Relaxed structures: Ag2CdSnTe4

In Ag2CdSnTe4, a fraction x of the Sn atoms was replaced by Pb. Every composition used one cell of 16 atoms with 2 of these sites, and the atoms and the lattice relaxed.

Ag2CdSnTe4 (Fmm2), relaxed in r2SCAN (VASP):
{"group": "Fmm2", "cell": {"a": 9.132, "b": 9.133, "c": 13.016}, "sites": [["Ag", "8b", 0.25, 0.25, 0.25], ["Cd", "4a", 0, 0, 0], ["Sn", "4a", 0, 0, 0.5], ["Te", "8c", 0, 0.2452, 0.6286], ["Te", "8d", 0.2452, 0, 0.3713]]}

Ag2CdSnTe4 (Fmm2), relaxed in PBEsol (VASP):
{"group": "Fmm2", "cell": {"a": 9.064, "b": 9.066, "c": 12.787}, "sites": [["Ag", "8b", 0.25, 0.25, 0.25], ["Cd", "4a", 0, 0, 0], ["Sn", "4a", 0, 0, 0.5], ["Te", "8c", 0, 0.2474, 0.631], ["Te", "8d", 0.2473, 0, 0.369]]}

Ag4Cd2SnPbTe8 (Amm2), relaxed in PBEsol (VASP):
{"group": "Amm2", "cell": {"a": 9.121, "b": 9.107, "c": 12.799}, "sites": [["Ag", "8f", 0.2521, 0.2488, 0.2501], ["Cd", "2a", 0, 0, 0.998], ["Cd", "2b", 0.5, 0, 0.5018], ["Pb", "2a", 0, 0, 0.5001], ["Sn", "2b", 0.5, 0, 0.0002], ["Te", "4c", 0.252, 0, 0.1304], ["Te", "4c", 0.2552, 0, 0.6354], ["Te", "4d", 0, 0.2459, 0.8637], ["Te", "4e", 0.5, 0.2487, 0.8702]]}

Ag2CdPbTe4 (Fmm2), relaxed in r2SCAN (VASP):
{"group": "Fmm2", "cell": {"a": 9.241, "b": 9.249, "c": 13.021}, "sites": [["Ag", "8b", 0.25, 0.25, 0.25], ["Cd", "4a", 0, 0, 0.0001], ["Pb", "4a", 0, 0, 0.4999], ["Te", "8c", 0, 0.246, 0.1329], ["Te", "8d", 0.2458, 0, 0.8671]]}

Ag2CdPbTe4 (Fmm2), relaxed in PBEsol (VASP):
{"group": "Fmm2", "cell": {"a": 9.16, "b": 9.168, "c": 12.812}, "sites": [["Ag", "8b", 0.25, 0.25, 0.2501], ["Cd", "4a", 0, 0, 0.0004], ["Pb", "4a", 0, 0, 0.4997], ["Te", "8c", 0, 0.2439, 0.1349], ["Te", "8d", 0.2433, 0, 0.8649]]}
